Relaxed point defects in CdGe2O5 (Pbam)

Each is one defect in a periodic cell, named by the atoms that it adds and removes. Nearby atoms may have rearranged, and its site needn't be the most stable one. Unless it was free, the lattice is the bulk crystal's, which may come from another functional.

One interstitial Cd atom (Cd17Ge32O80, charge +2), loosely relaxed in r2SCAN:
129
Lattice="0 0 11.4309 -7.3475 -8.1834 5.7155 7.3475 -8.1834 5.7155" pbc="T T T"
O 0.018 -0.079 1.686
O -1.119 -3.404 2.816
Ge 0.827 -1.27 2.89
O -1.121 -5.654 4.057
O 0.04 -0.047 4.074
Ge -0.109 -4.084 4.286
O 0.806 -2.477 4.271
O 4.951 -7.743 5.715
O -2.736 -7.608 5.716
Cd -0.791 -6.954 5.716
Cd 1.703 -6.687 5.7
Cd 4.772 -5.391 5.716
Cd -3.12 -5.289 5.714
O 0.973 -4.709 5.715
O -1.24 -3.61 5.715
Cd -1.021 -1.337 5.715
Ge 3.825 -8.23 7.143
Ge -0.108 -4.086 7.145
O 4.489 -9.936 7.165
O -2.794 -9.808 7.191
Ge -3.782 -8.208 7.155
O -4.625 -6.539 7.24
O 3.179 -6.449 7.238
O 0.81 -2.479 7.162
O 0.086 -7.991 7.435
O -1.116 -5.656 7.372
O 0.042 -0.049 7.356
O 2.559 -8.761 8.543
O 1.092 -4.836 8.532
Ge 0.828 -1.27 8.542
O -1.144 -11.705 8.584
Ge 4.47 -11.105 8.559
Ge -2.837 -11.023 8.587
Ge 0.837 -9.356 8.582
O -4.779 -8.905 8.606
O 4.891 -7.69 8.611
O -2.595 -7.521 8.583
Ge -4.539 -5.334 8.633
Ge 2.883 -5.243 8.599
O -1.12 -3.405 8.612
Ge -0.868 -6.951 8.698
O 3.579 -12.282 9.708
O 0.02 -0.075 9.743
O -3.751 -12.17 9.763
O -0.024 -8.206 9.792
O -3.678 -4.137 9.802
O -0.751 -14 9.944
O 0.844 -10.59 9.934
O -2.74 -9.819 9.946
O 2.911 -6.484 9.947
O 0.924 -2.482 9.91
Ge 0.035 -12.282 10.014
O 4.434 -9.918 9.962
Ge -3.661 -8.197 10.043
Ge 3.686 -8.195 10.02
O -4.577 -6.559 9.971
O -0.821 -5.758 10.037
Ge 0.038 -4.103 10.033
Cd 0.907 -15.07 11.43
O 1.191 -12.765 11.43
O -1.117 -11.806 11.431
Cd -4.712 -10.971 11.431
Cd 2.651 -10.889 11.43
Cd -0.977 -9.529 11.43
O -4.793 -8.747 11.43
O 2.508 -8.642 11.429
O 4.838 -7.729 11.43
O -2.529 -7.639 11.431
Cd 1.034 -6.865 11.43
Cd 4.65 -5.463 11.428
Cd -2.685 -5.39 11.43
O 1.196 -4.622 11.43
O -1.088 -3.56 11.431
Cd -0.917 -1.358 11.43
Ge 0.037 -12.282 12.846
Ge -3.662 -8.197 12.819
Ge 3.685 -8.196 12.838
O -0.816 -5.76 12.822
Ge 0.039 -4.103 12.828
O -0.748 -14.001 12.913
O 0.849 -10.591 12.93
O 4.428 -9.922 12.897
O -2.745 -9.822 12.914
O -4.579 -6.56 12.891
O 2.908 -6.486 12.912
O 0.93 -2.485 12.956
O -3.743 -12.179 13.093
O -0.03 -8.212 13.07
O -3.673 -4.142 13.061
O 3.583 -12.29 13.152
O 4.895 -7.696 14.245
Ge -0.865 -6.95 14.163
Ge -4.538 -5.333 14.228
Ge -0.768 -15.207 14.306
O 1.121 -12.846 14.331
O -1.144 -11.705 14.274
Ge 4.469 -11.107 14.302
Ge -2.836 -11.024 14.273
Ge 0.838 -9.354 14.279
O -4.778 -8.906 14.256
O 2.56 -8.76 14.317
O -2.592 -7.523 14.279
Ge 2.885 -5.241 14.256
O 1.092 -4.839 14.33
O 0.103 -7.974 15.426
O -3.647 -12.23 15.482
O -4.62 -6.537 15.621
O 3.197 -6.444 15.616
O -0.804 -14.003 15.677
Ge -0.035 -12.298 15.732
O 0.686 -10.504 15.697
O 4.495 -9.937 15.694
O -2.787 -9.807 15.67
Ge -3.779 -8.208 15.707
Ge 3.832 -8.232 15.714
Cd 0.972 -15.059 17.145
O 1.138 -12.72 17.145
O -1.207 -11.877 17.146
Cd -4.64 -10.983 17.145
Cd 2.654 -10.951 17.146
O -4.883 -8.736 17.145
O 2.628 -8.658 17.142
Cd -1.024 -9.702 17.151
O -0.801 -14.004 18.612
Ge -0.033 -12.3 18.559
O 0.694 -10.51 18.597
O -3.641 -12.235 18.805
Ge -0.767 -15.207 19.983
O 1.121 -12.848 19.962

One interstitial Ge atom (Cd16Ge33O80, charge +4), loosely relaxed in r2SCAN:
129
Lattice="0 0 11.4309 -7.3475 -8.1834 5.7155 7.3475 -8.1834 5.7155" pbc="T T T"
O 0.025 -0.082 1.686
O -1.126 -3.476 2.842
Ge 0.845 -1.261 2.88
O 0.045 -0.051 4.072
O -1.207 -5.629 4.279
Ge -0.087 -4.011 4.318
O 0.882 -2.465 4.252
O 4.98 -7.737 5.715
O -2.588 -7.541 5.715
Ge -0.973 -6.768 5.715
Cd 1.634 -6.769 5.709
Cd 4.749 -5.401 5.715
Cd -3.41 -5.266 5.714
O 0.944 -4.739 5.715
O -1.2 -3.47 5.714
Cd -1.041 -1.255 5.715
O -0.125 -7.771 7.038
Ge 3.852 -8.225 7.129
O -1.206 -5.63 7.149
Ge -0.087 -4.011 7.111
O 4.544 -9.925 7.18
O -2.767 -9.797 7.192
Ge -3.742 -8.206 7.186
O 3.149 -6.465 7.218
O 0.883 -2.465 7.179
O -4.596 -6.537 7.251
O 2.551 -8.759 8.52
O 1.057 -4.855 8.482
O -1.115 -11.688 8.59
Ge 4.481 -11.094 8.56
Ge -2.824 -11.03 8.584
Ge 0.938 -9.531 8.646
O -4.764 -8.895 8.602
O 4.876 -7.669 8.616
O -2.595 -7.501 8.569
Ge -0.879 -6.954 8.567
Ge 2.87 -5.246 8.57
O -1.125 -3.478 8.587
Ge 0.846 -1.261 8.552
Ge -4.533 -5.324 8.665
O -0.03 -8.28 9.522
O 3.556 -12.258 9.681
O 0.026 -0.08 9.743
O -3.722 -12.187 9.772
O -3.651 -4.133 9.814
O -0.766 -14.019 9.934
O -2.728 -9.82 9.941
O 2.864 -6.476 9.929
O 0.903 -2.492 9.919
Ge 0.039 -12.341 10.026
O 0.88 -10.65 10.019
O 4.402 -9.897 9.962
Ge -3.648 -8.202 10.049
Ge 3.665 -8.163 10.015
O -4.551 -6.559 9.988
O -0.785 -5.83 9.955
Ge 0.045 -4.133 10.02
Cd 0.887 -15.121 11.431
O 1.203 -12.842 11.429
O -1.103 -11.831 11.429
Cd -4.662 -10.967 11.429
Cd 2.71 -10.86 11.43
Cd -0.973 -9.544 11.43
O -4.775 -8.742 11.43
O 2.463 -8.61 11.43
O -2.48 -7.665 11.431
O 4.799 -7.695 11.431
Cd 1.004 -6.878 11.429
Cd -2.662 -5.418 11.43
Cd 4.625 -5.436 11.43
O 1.186 -4.651 11.431
O -1.095 -3.642 11.431
Cd -0.911 -1.401 11.431
Ge 0.039 -12.342 12.833
O 0.878 -10.649 12.84
Ge -3.649 -8.203 12.811
Ge 3.665 -8.165 12.846
Ge 0.045 -4.133 12.842
O -0.766 -14.019 12.924
O 4.402 -9.898 12.899
O -2.728 -9.82 12.92
O -4.551 -6.558 12.873
O 2.864 -6.477 12.931
O -0.787 -5.829 12.907
O 0.905 -2.493 12.945
O -3.65 -4.135 13.047
O -3.72 -12.19 13.086
O -7.299 -8.233 13.073
O 3.558 -12.261 13.181
O -0.028 -8.276 13.34
Ge 0.938 -9.532 14.214
O 4.879 -7.672 14.243
Ge -4.532 -5.324 14.196
Ge -0.774 -15.215 14.316
O 1.125 -12.84 14.342
O -1.116 -11.688 14.269
Ge 4.483 -11.095 14.3
Ge -2.824 -11.031 14.276
O -4.764 -8.895 14.258
O 2.55 -8.759 14.341
O -2.594 -7.503 14.292
Ge -0.878 -6.953 14.295
Ge 2.872 -5.245 14.288
O 1.057 -4.859 14.38
O -3.668 -12.224 15.471
O -4.595 -6.537 15.608
O 3.156 -6.464 15.639
O -0.809 -14.007 15.687
Ge -0.05 -12.312 15.737
O 0.696 -10.475 15.698
O 4.546 -9.926 15.681
O -2.767 -9.798 15.669
Ge -3.741 -8.206 15.674
Ge 3.855 -8.226 15.73
O -0.126 -7.772 15.826
Cd 0.983 -15.054 17.144
O 1.137 -12.695 17.145
O -1.207 -11.855 17.145
Cd -4.647 -10.975 17.145
Cd 2.697 -10.966 17.145
Cd -1.003 -9.668 17.147
O -4.774 -8.69 17.145
O 2.668 -8.701 17.144
O -0.808 -14.007 18.602
Ge -0.05 -12.312 18.553
O 0.698 -10.475 18.593
O -3.666 -12.226 18.818
O 1.125 -12.842 19.948
Ge -0.772 -15.215 19.974

One interstitial Ge atom (Cd16Ge33O80, charge +2), loosely relaxed in r2SCAN:
129
Lattice="0 0 11.4309 -7.3475 -8.1834 5.7155 7.3475 -8.1834 5.7155" pbc="T T T"
O -1.129 -3.533 2.88
Ge 0.798 -1.196 2.855
O -0.551 -5.832 4.201
O 0.838 -2.356 4.248
Ge 0.129 -4.056 4.29
O -2.607 -7.714 5.715
O 4.829 -7.695 5.715
Cd 1.057 -6.892 5.714
Cd -2.05 -5.564 5.721
Ge -4.392 -5.409 5.712
Cd 4.636 -5.425 5.716
O 1.26 -4.544 5.714
O -1.039 -3.592 5.715
Cd -0.992 -1.309 5.715
Ge -3.735 -8.221 7.13
Ge 3.668 -8.191 7.125
Ge 0.131 -4.056 7.14
O -2.869 -9.855 7.187
O 4.483 -9.881 7.186
O 2.854 -6.503 7.194
O -0.546 -5.832 7.229
O 0.84 -2.356 7.182
O -4.736 -6.524 7.25
O -0.037 -8.284 7.384
O 7.208 -8.248 7.427
Ge 4.501 -11.079 8.549
O -2.589 -7.473 8.531
O -1.127 -3.532 8.549
O -1.102 -11.597 8.573
Ge -2.848 -11.066 8.56
Ge 0.839 -9.465 8.57
O -4.813 -8.809 8.57
O 2.542 -8.813 8.577
O 4.774 -7.573 8.583
Ge -0.79 -7.056 8.59
Ge 2.887 -5.3 8.578
O 1.207 -4.616 8.593
Ge 0.8 -1.197 8.575
Ge -4.546 -5.278 8.723
O 3.485 -12.224 9.641
O -3.621 -12.283 9.765
O -0.013 -8.285 9.771
O -3.602 -4.143 9.846
O -0.831 -13.971 9.944
O -2.816 -9.846 9.93
O -0.735 -5.831 9.947
Ge 0 -12.297 9.97
O 0.913 -10.684 9.962
O 4.499 -9.889 9.96
Ge -3.668 -8.193 10.027
Ge 3.668 -8.174 10.018
O -4.538 -6.547 9.986
O 2.838 -6.497 9.955
Ge 0.031 -4.11 10.019
O 0.796 -2.397 9.963
Cd 0.563 -15.257 11.431
O 1.206 -12.936 11.429
O -1.052 -11.818 11.43
Cd -4.596 -10.949 11.429
Cd 2.755 -10.804 11.431
Cd -0.992 -9.539 11.43
O -4.796 -8.721 11.429
O 2.503 -8.636 11.43
O -2.51 -7.685 11.43
O 4.819 -7.703 11.431
Cd 0.975 -6.871 11.43
Cd -2.588 -5.459 11.43
Cd 4.602 -5.416 11.43
O 1.179 -4.589 11.431
O -1.135 -3.654 11.43
Cd -1.057 -1.424 11.431
Ge -3.669 -8.193 12.832
Ge 3.667 -8.175 12.843
Ge 0.03 -4.111 12.841
O -0.831 -13.971 12.915
Ge 0.001 -12.296 12.89
O 0.914 -10.683 12.898
O 4.501 -9.887 12.903
O -2.815 -9.845 12.93
O -4.539 -6.547 12.872
O 2.838 -6.497 12.905
O -0.736 -5.831 12.914
O 0.796 -2.398 12.899
O -3.602 -4.144 13.015
O -3.621 -12.282 13.096
O -0.012 -8.284 13.089
O 3.491 -12.225 13.218
Ge -4.548 -5.278 14.135
Ge -0.864 -15.153 14.339
O 1.062 -12.976 14.346
O -1.102 -11.596 14.285
Ge -2.847 -11.065 14.3
Ge 4.503 -11.079 14.312
Ge 0.839 -9.464 14.291
O -4.811 -8.81 14.29
O 2.542 -8.813 14.284
O 4.773 -7.572 14.278
O -2.59 -7.472 14.33
Ge -0.791 -7.056 14.272
Ge 2.886 -5.301 14.283
O 1.205 -4.618 14.269
O 7.207 -8.248 15.43
O 0.021 -16.317 15.501
O -3.656 -12.265 15.484
O -0.038 -8.284 15.477
O -4.738 -6.525 15.608
O -0.955 -13.913 15.666
O 0.898 -10.664 15.661
O -2.867 -9.855 15.673
O 4.484 -9.881 15.676
Ge -3.733 -8.221 15.73
Ge 3.669 -8.191 15.736
O 2.854 -6.504 15.667
Ge -0.039 -12.283 15.761
Cd 0.983 -15.075 17.145
O 1.102 -12.836 17.145
O -1.168 -11.729 17.144
Cd -4.685 -10.963 17.145
Cd 2.686 -10.981 17.145
Cd -1.016 -9.504 17.146
O -4.898 -8.66 17.145
O 2.526 -8.694 17.146
Ge -0.039 -12.283 18.527
O -0.955 -13.913 18.622
O 0.898 -10.665 18.63
O 0.022 -16.316 18.793
O -3.657 -12.267 18.808
Ge -0.866 -15.152 19.95
O 1.06 -12.977 19.943

One interstitial Ge atom (Cd16Ge33O80, charge +3, atomic moments summing to 0.9 μB), loosely relaxed in r2SCAN:
129
Lattice="0 0 11.4309 -7.3475 -8.1834 5.7155 7.3475 -8.1834 5.7155" pbc="T T T"
O -1.135 -3.539 2.898
Ge 0.793 -1.2 2.86
O -3.781 -4.215 4.098
O -0.53 -5.84 4.198
Ge 0.138 -4.064 4.293
O 0.832 -2.359 4.255
O -2.623 -7.681 5.715
O 4.848 -7.701 5.715
Cd 1.078 -6.897 5.714
Cd -2.02 -5.609 5.719
Ge -4.435 -5.37 5.713
Cd 4.623 -5.419 5.715
O 1.268 -4.547 5.715
O -1.052 -3.621 5.716
Cd -0.997 -1.324 5.715
Ge -3.736 -8.246 7.123
Ge 3.687 -8.19 7.126
Ge 0.14 -4.064 7.137
O -2.847 -9.851 7.183
O 4.502 -9.882 7.201
O -4.743 -6.543 7.186
O 2.882 -6.494 7.193
O -0.526 -5.841 7.233
O 0.834 -2.359 7.176
O -3.778 -4.217 7.33
O -0.046 -8.291 7.38
O 7.222 -8.234 7.434
O -2.601 -7.461 8.515
O -1.135 -3.538 8.531
O -1.092 -11.589 8.566
Ge -2.839 -11.059 8.559
Ge 4.517 -11.07 8.577
Ge 0.842 -9.459 8.561
O -4.82 -8.792 8.568
O 2.539 -8.792 8.572
O 4.784 -7.595 8.598
Ge -0.795 -7.06 8.588
Ge 2.89 -5.287 8.576
O 1.205 -4.612 8.6
Ge 0.793 -1.199 8.57
Ge -4.547 -5.313 8.664
O -3.655 -4.096 9.728
O -3.622 -12.263 9.764
O -0.013 -8.283 9.768
O -0.842 -13.962 9.94
O 0.927 -10.686 9.948
O -2.81 -9.831 9.924
O -0.767 -5.827 9.942
Ge -0.016 -12.287 9.964
O 4.424 -9.927 9.985
Ge -3.663 -8.185 10.024
Ge 3.647 -8.155 10.018
O -4.516 -6.521 9.978
O 2.846 -6.476 9.957
Ge 0.01 -4.115 10.017
O 0.764 -2.396 9.963
Cd 0.531 -15.254 11.43
O 1.204 -12.915 11.43
O -1.05 -11.801 11.429
Cd -4.598 -10.939 11.43
Cd 2.687 -10.75 11.43
Cd -1.002 -9.523 11.431
O -4.793 -8.704 11.429
O 2.478 -8.593 11.43
O -2.514 -7.668 11.43
O 4.815 -7.727 11.431
Cd 0.957 -6.858 11.43
Cd -2.631 -5.433 11.43
Cd 4.623 -5.411 11.431
O 1.154 -4.588 11.43
O -1.171 -3.668 11.43
Cd -1.046 -1.428 11.431
Ge -3.665 -8.186 12.835
Ge 3.645 -8.155 12.843
Ge 0.01 -4.116 12.843
O -0.841 -13.962 12.918
Ge -0.016 -12.286 12.895
O 0.927 -10.686 12.913
O 4.423 -9.926 12.877
O -2.81 -9.831 12.936
O -4.517 -6.522 12.88
O 2.845 -6.476 12.903
O -0.767 -5.827 12.918
O 0.764 -2.397 12.899
O -3.622 -12.264 13.097
O -0.014 -8.282 13.092
O -3.654 -4.098 13.131
Ge -4.548 -5.313 14.194
Ge -0.861 -15.153 14.344
O 1.078 -12.974 14.321
O -1.092 -11.589 14.292
Ge -2.839 -11.059 14.301
Ge 4.517 -11.069 14.284
Ge 0.841 -9.458 14.3
O -4.819 -8.792 14.292
O 2.539 -8.792 14.289
O 4.784 -7.595 14.262
O -2.602 -7.46 14.345
Ge -0.796 -7.059 14.273
Ge 2.89 -5.287 14.284
O 1.204 -4.613 14.262
O 7.22 -8.234 15.426
O 0.011 -16.329 15.508
O -3.648 -12.255 15.485
O -0.047 -8.291 15.481
O -0.926 -13.914 15.67
O 0.916 -10.665 15.663
O -2.846 -9.851 15.676
O 4.502 -9.882 15.66
Ge -3.734 -8.246 15.737
Ge 3.687 -8.189 15.735
O -4.742 -6.543 15.672
O 2.883 -6.494 15.668
Ge -0.014 -12.282 15.763
Cd 0.978 -15.077 17.145
O 1.134 -12.834 17.145
O -1.144 -11.735 17.145
Cd -4.7 -10.988 17.145
Cd 2.698 -10.966 17.145
Cd -1.003 -9.513 17.146
O -4.888 -8.707 17.144
O 2.544 -8.689 17.146
Ge -0.013 -12.282 18.527
O -0.925 -13.914 18.619
O 0.918 -10.666 18.629
O 0.011 -16.328 18.784
O -3.649 -12.257 18.807
Ge -0.863 -15.153 19.946
O 1.077 -12.974 19.969

O in place of one Cd atom (Cd15Ge32O81, charge -2), loosely relaxed in r2SCAN:
128
Lattice="0 0 11.4309 -7.3475 -8.1834 5.7155 7.3475 -8.1834 5.7155" pbc="T T T"
O -1.138 -3.505 2.856
Ge 0.794 -1.161 2.864
O 3.63 -4.121 4.04
O -0.792 -5.82 4.228
O 0.78 -2.39 4.244
Ge -0.01 -4.104 4.3
O -2.462 -7.757 5.713
O 4.779 -7.661 5.713
Cd 0.947 -6.897 5.714
Cd -2.704 -5.407 5.713
Cd 4.634 -5.422 5.712
O 1.142 -4.588 5.713
O -1.175 -3.639 5.713
Cd -0.943 -1.295 5.714
Ge -3.693 -8.164 7.097
Ge 3.661 -8.189 7.121
Ge -0.01 -4.105 7.126
O -2.93 -9.909 7.193
O 4.521 -9.849 7.173
O 2.764 -6.544 7.199
O -4.111 -6.381 7.238
O -0.791 -5.821 7.197
O 0.777 -2.389 7.181
O 0.014 -8.257 7.401
O 3.629 -4.12 7.385
O 7.216 -8.233 7.458
O -1.105 -11.558 8.55
Ge -2.873 -11.102 8.568
Ge 4.507 -11.016 8.572
Ge 0.843 -9.46 8.598
O 2.576 -8.888 8.593
O -4.829 -8.73 8.563
O -2.477 -7.709 8.61
O 4.746 -7.504 8.585
Ge -0.807 -7.026 8.588
Ge -4.467 -5.268 8.579
Ge 2.831 -5.34 8.578
O 1.124 -4.7 8.571
O -1.138 -3.507 8.569
Ge 0.794 -1.163 8.562
O 3.566 -12.1 9.736
O -1.093 -13.855 9.819
O 0.03 -8.237 9.786
O 3.691 -4.164 9.767
O -3.611 -4.103 9.772
O 4.64 -9.792 9.934
O 2.752 -6.556 9.943
O 0.859 -2.408 9.926
Ge -0.062 -12.36 10.007
O 0.828 -10.682 9.973
O -2.917 -9.919 9.971
Ge -3.669 -8.196 10.015
Ge 3.688 -8.183 10.025
O -4.448 -6.492 9.965
O -0.793 -5.796 9.96
Ge 0.01 -4.074 10.024
O 1.04 -14.412 11.431
O 1.085 -12.933 11.43
O -1.166 -11.778 11.427
Cd -4.681 -10.956 11.428
Cd 2.637 -10.968 11.428
Cd -1.017 -9.545 11.429
O -4.821 -8.685 11.429
O 2.559 -8.74 11.429
O -2.504 -7.724 11.429
O 4.802 -7.624 11.429
Cd 0.975 -6.873 11.427
Cd -2.654 -5.438 11.429
Cd 4.686 -5.39 11.429
O 1.162 -4.58 11.428
O -1.131 -3.558 11.428
Cd -0.874 -1.186 11.428
Ge -3.67 -8.196 12.842
Ge 3.688 -8.184 12.833
Ge 0.01 -4.074 12.833
Ge -0.064 -12.358 12.851
O 0.823 -10.678 12.884
O -2.915 -9.918 12.887
O 4.644 -9.789 12.927
O 2.753 -6.555 12.912
O -4.446 -6.491 12.89
O -0.795 -5.794 12.896
O 0.856 -2.407 12.931
O -1.097 -13.853 13.041
O 3.563 -12.097 13.122
O 0.031 -8.232 13.071
O 3.691 -4.164 13.089
O -3.613 -4.102 13.084
O -2.476 -7.708 14.248
Ge -0.842 -15.135 14.288
O 1.103 -13.003 14.284
O -1.106 -11.558 14.308
Ge -2.874 -11.102 14.289
Ge 4.507 -11.015 14.287
Ge 0.841 -9.459 14.26
O 2.575 -8.888 14.264
O -4.83 -8.731 14.293
O 4.745 -7.5 14.274
Ge -0.807 -7.025 14.269
Ge -4.465 -5.268 14.278
Ge 2.831 -5.341 14.278
O 1.124 -4.699 14.286
O 7.212 -8.237 15.396
O 0.035 -16.292 15.53
O 0.013 -8.257 15.458
O 0.932 -10.66 15.636
O -4.114 -6.383 15.618
O -0.858 -13.921 15.693
Ge 0.022 -12.284 15.737
O -2.933 -9.91 15.664
O 4.518 -9.85 15.686
Ge 3.661 -8.189 15.736
O 2.761 -6.545 15.656
Ge -3.692 -8.164 15.759
Cd 1.037 -15.028 17.143
O 1.171 -12.792 17.145
O -1.102 -11.721 17.144
Cd 2.738 -10.975 17.144
Cd -4.663 -10.917 17.144
Cd -1.034 -9.509 17.144
O -4.814 -8.655 17.144
O 2.51 -8.711 17.144
O -0.862 -13.918 18.596
Ge 0.021 -12.285 18.552
O 0.932 -10.661 18.653
O 0.038 -16.288 18.758
Ge -0.843 -15.134 19.999
O 1.104 -13.005 20.004

O in place of one Cd atom (Cd15Ge32O81, charge -1, atomic moments summing to 0.9 μB), loosely relaxed in r2SCAN:
128
Lattice="0 0 11.4309 -7.3475 -8.1834 5.7155 7.3475 -8.1834 5.7155" pbc="T T T"
O -1.14 -3.512 2.856
Ge 0.792 -1.164 2.862
O 3.651 -4.129 4.046
O -0.793 -5.822 4.229
O 0.774 -2.386 4.244
Ge -0.011 -4.104 4.301
O -2.476 -7.746 5.714
O 4.783 -7.657 5.713
Cd 0.95 -6.893 5.713
Cd -2.682 -5.419 5.713
Cd 4.63 -5.422 5.714
O 1.143 -4.583 5.713
O -1.177 -3.637 5.713
Cd -0.945 -1.296 5.714
Ge -3.697 -8.168 7.1
Ge 3.659 -8.19 7.119
Ge -0.011 -4.105 7.125
O -2.931 -9.903 7.189
O 4.529 -9.845 7.177
O 2.762 -6.546 7.197
O -4.2 -6.391 7.209
O -0.793 -5.823 7.196
O 0.772 -2.385 7.184
O 0.017 -8.259 7.398
O 7.235 -8.216 7.445
O 3.65 -4.129 7.38
O -1.117 -11.555 8.541
Ge -2.89 -11.095 8.564
Ge 4.51 -11.016 8.572
Ge 0.847 -9.462 8.595
O 2.575 -8.887 8.593
O -4.83 -8.735 8.564
O -2.495 -7.679 8.598
O 4.747 -7.494 8.578
Ge -0.805 -7.033 8.582
Ge -4.461 -5.269 8.583
Ge 2.828 -5.339 8.574
O 1.126 -4.691 8.566
O -1.141 -3.513 8.57
Ge 0.792 -1.163 8.565
O 3.577 -12.119 9.745
O 0.016 -8.264 9.784
O 3.677 -4.153 9.765
O -3.616 -4.096 9.769
O -1.014 -13.884 9.87
Ge -0.077 -12.321 9.948
O 4.627 -9.792 9.937
O 2.75 -6.549 9.942
O 0.844 -2.404 9.932
O 0.864 -10.704 9.979
O -2.911 -9.916 9.969
Ge -3.671 -8.194 10.016
Ge 3.686 -8.172 10.023
O -4.449 -6.49 9.962
O -0.779 -5.811 9.958
Ge 0.011 -4.08 10.023
O 1.09 -14.397 11.431
O 1.085 -13 11.429
O -1.095 -11.787 11.428
Cd -4.69 -10.956 11.428
Cd 2.709 -10.925 11.428
Cd -1.027 -9.535 11.43
O -4.822 -8.684 11.429
O 2.552 -8.721 11.428
O -2.507 -7.719 11.429
O 4.801 -7.62 11.429
Cd 0.966 -6.876 11.428
Cd -2.647 -5.437 11.428
Cd 4.668 -5.383 11.429
O 1.163 -4.578 11.429
O -1.136 -3.576 11.428
Cd -0.887 -1.212 11.428
Ge -3.672 -8.194 12.842
Ge 3.685 -8.172 12.834
Ge 0.011 -4.081 12.834
Ge -0.077 -12.321 12.908
O 0.861 -10.702 12.878
O -2.911 -9.915 12.89
O 4.628 -9.791 12.922
O -4.447 -6.489 12.895
O 2.751 -6.548 12.913
O -0.781 -5.809 12.898
O 0.843 -2.404 12.926
O -1.013 -13.884 12.986
O 3.576 -12.119 13.112
O 0.018 -8.261 13.074
O 3.677 -4.153 13.092
O -3.616 -4.096 13.088
Ge -0.844 -15.141 14.296
O 1.105 -13.003 14.285
O -1.117 -11.556 14.315
Ge -2.889 -11.095 14.294
Ge 4.51 -11.016 14.285
Ge 0.847 -9.462 14.263
O 2.575 -8.887 14.263
O -4.83 -8.734 14.293
O -2.495 -7.679 14.26
O 4.747 -7.493 14.279
Ge -0.806 -7.032 14.274
Ge -4.46 -5.268 14.274
Ge 2.828 -5.34 14.283
O 1.126 -4.691 14.291
O 7.231 -8.218 15.411
O 0.031 -16.29 15.527
O 0.015 -8.26 15.459
O 0.929 -10.666 15.632
O -4.2 -6.391 15.648
O -0.878 -13.909 15.676
Ge 0.019 -12.286 15.75
O -2.933 -9.904 15.669
O 4.527 -9.846 15.681
Ge 3.66 -8.189 15.738
O 2.761 -6.546 15.658
Ge -3.696 -8.167 15.757
Cd 1.038 -15.038 17.143
O 1.167 -12.804 17.144
O -1.108 -11.719 17.144
Cd 2.739 -10.976 17.144
Cd -4.677 -10.914 17.144
Cd -1.035 -9.502 17.144
O 2.513 -8.718 17.144
O -4.831 -8.639 17.144
Ge 0.019 -12.286 18.538
O -0.879 -13.908 18.61
O 0.929 -10.667 18.656
O 0.033 -16.287 18.761
Ge -0.844 -15.14 19.991
O 1.105 -13.003 20.003
